Relaxed crystal structures

MgCoSb2 (R-3m), relaxed in r2SCAN+rVV10:
{"group": "R-3m", "cell": {"a": 3.785, "c": 20.236}, "sites": [["Mg", "3a", 0, 0, 0], ["Co", "3b", 0, 0, 0.5], ["Sb", "6c", 0, 0, 0.2313]]}

MgCoSb2 (Pnma), relaxed in r2SCAN+rVV10:
{"group": "Pnma", "cell": {"a": 14.097, "b": 4.127, "c": 5.543}, "sites": [["Co", "4c", 0.1317, 0.25, 0.9967], ["Mg", "4c", 0.1095, 0.25, 0.5029], ["Sb", "4c", 0.7906, 0.25, 0.2343], ["Sb", "4c", 0.9528, 0.25, 0.8277]]}

MgCoSb2 (P3), relaxed in r2SCAN+rVV10:
{"group": "P3", "cell": {"a": 4.418, "c": 109.828}, "sites": [["Co", "3d", 0.6679, 0.0021, 0], ["Co", "3d", 0.3345, -0.0006, 0.0173], ["Co", "3d", 0.6672, -0.0002, 0.0356], ["Co", "1a", 0, 0, 0.0536], ["Co", "1b", "1/3", "2/3", 0.0536], ["Co", "1c", "2/3", "1/3", 0.0535], ["Co", "3d", 0.3344, 0.0022, 0.0718], ["Co", "3d", 0.6559, -0.0125, 0.0896], ["Co", "1b", "1/3", "2/3", 0.1098], ["Co", "1c", "2/3", "1/3", 0.1065], ["Sb", "1a", 0, 0, 0.1107], ["Sb", "1b", "1/3", "2/3", 0.1334], ["Sb", "1c", "2/3", "1/3", 0.1467], ["Sb", "1a", 0, 0, 0.1666], ["Sb", "1b", "1/3", "2/3", 0.1801], ["Sb", "1c", "2/3", "1/3", 0.2002], ["Sb", "1a", 0, 0, 0.2136], ["Sb", "1b", "1/3", "2/3", 0.2338], ["Sb", "1c", "2/3", "1/3", 0.2472], ["Sb", "1a", 0, 0, 0.2674], ["Sb", "1b", "1/3", "2/3", 0.2809], ["Sb", "1c", "2/3", "1/3", 0.301], ["Sb", "1a", 0, 0, 0.3145], ["Sb", "1b", "1/3", "2/3", 0.3346], ["Sb", "1c", "2/3", "1/3", 0.3481], ["Sb", "1a", 0, 0, 0.3679], ["Sb", "1b", "1/3", "2/3", 0.3815], ["Sb", "1c", "2/3", "1/3", 0.4008], ["Sb", "1a", 0, 0, 0.4146], ["Sb", "1b", "1/3", "2/3", 0.4329], ["Sb", "1c", "2/3", "1/3", 0.4472], ["Sb", "1a", 0, 0, 0.464], ["Sb", "1b", "1/3", "2/3", 0.4791], ["Sb", "1c", "2/3", "1/3", 0.4946], ["Sb", "1a", 0, 0, 0.5112], ["Sb", "1b", "1/3", "2/3", 0.5257], ["Sb", "1c", "2/3", "1/3", 0.5438], ["Mg", "1a", 0, 0, 0.5539], ["Mg", "1c", "2/3", "1/3", 0.5709], ["Sb", "1a", 0, 0, 0.5808], ["Mg", "1b", "1/3", "2/3", 0.5959], ["Sb", "1c", "2/3", "1/3", 0.611], ["Mg", "1a", 0, 0, 0.6206], ["Mg", "1c", "2/3", "1/3", 0.6378], ["Sb", "1a", 0, 0, 0.6475], ["Mg", "1b", "1/3", "2/3", 0.6626], ["Sb", "1c", "2/3", "1/3", 0.6777], ["Mg", "1a", 0, 0, 0.6874], ["Mg", "1c", "2/3", "1/3", 0.7045], ["Sb", "1a", 0, 0, 0.7142], ["Mg", "1b", "1/3", "2/3", 0.7293], ["Sb", "1c", "2/3", "1/3", 0.7444], ["Mg", "1a", 0, 0, 0.7541], ["Mg", "1c", "2/3", "1/3", 0.7713], ["Sb", "1a", 0, 0, 0.7809], ["Mg", "1b", "1/3", "2/3", 0.796], ["Sb", "1c", "2/3", "1/3", 0.8112], ["Mg", "1a", 0, 0, 0.8208], ["Mg", "1c", "2/3", "1/3", 0.838], ["Sb", "1a", 0, 0, 0.8477], ["Mg", "1b", "1/3", "2/3", 0.8628], ["Sb", "1c", "2/3", "1/3", 0.8779], ["Mg", "1a", 0, 0, 0.8875], ["Mg", "1c", "2/3", "1/3", 0.9047], ["Sb", "1a", 0, 0, 0.9144], ["Mg", "1b", "1/3", "2/3", 0.9294], ["Sb", "1c", "2/3", "1/3", 0.9447], ["Mg", "1a", 0, 0, 0.954], ["Mg", "1c", "2/3", "1/3", 0.9721], ["Sb", "1a", 0, 0, 0.9804]]}

MgCoSb2 (P3), relaxed in r2SCAN+rVV10:
{"group": "P3", "cell": {"a": 7.924, "c": 29.619}, "sites": [["Co", "1a", 0, 0, 0], ["Co", "3d", 0.4999, 0.0003, 0], ["Co", "3d", 0.4985, -0.0008, 0.0821], ["Co", "3d", 0.4996, 0.002, 0.9173], ["Co", "1a", 0, 0, 0.1739], ["Co", "3d", 0.4963, 0.0004, 0.1649], ["Co", "1a", 0, 0, 0.8257], ["Co", "3d", 0.4959, -0.0025, 0.8335], ["Sb", "1b", "1/3", "2/3", 0.0396], ["Sb", "3d", 0.8391, 0.1599, 0.0417], ["Sb", "1c", "2/3", "1/3", 0.126], ["Sb", "3d", 0.1593, 0.8355, 0.1297], ["Sb", "1b", "1/3", "2/3", 0.205], ["Sb", "3d", 0.8238, 0.1701, 0.207], ["Sb", "1c", "2/3", "1/3", 0.9601], ["Sb", "3d", 0.1604, 0.8385, 0.9583], ["Sb", "1b", "1/3", "2/3", 0.8754], ["Sb", "3d", 0.8356, 0.1598, 0.8712], ["Sb", "1c", "2/3", "1/3", 0.7968], ["Sb", "3d", 0.1668, 0.8201, 0.7934], ["Mg", "1a", 0, 0, 0.2725], ["Mg", "1c", "2/3", "1/3", 0.2807], ["Sb", "3d", 0.3311, 0.0047, 0.322], ["Mg", "3d", 0.6588, -0.0075, 0.3545], ["Mg", "3d", 0.3326, 0.006, 0.4205], ["Sb", "3d", 0.6619, -0.0047, 0.4541], ["Mg", "1a", 0, 0, 0.5087], ["Mg", "1b", "1/3", "2/3", 0.5081], ["Mg", "1c", "2/3", "1/3", 0.5096], ["Sb", "3d", 0.3398, 0.0054, 0.5649], ["Mg", "3d", 0.6685, -0.0065, 0.5973], ["Mg", "3d", 0.3363, 0.0009, 0.6645], ["Sb", "3d", 0.6647, -0.002, 0.6962], ["Mg", "1a", 0, 0, 0.7323]]}

MgCoSb2 (P-3m1), relaxed in r2SCAN+rVV10:
{"group": "P-3m1", "cell": {"a": 4.102, "c": 5.578}, "sites": [["Mg", "1a", 0, 0, 0], ["Co", "1b", 0, 0, 0.5], ["Sb", "2d", "1/3", "2/3", 0.3109]]}
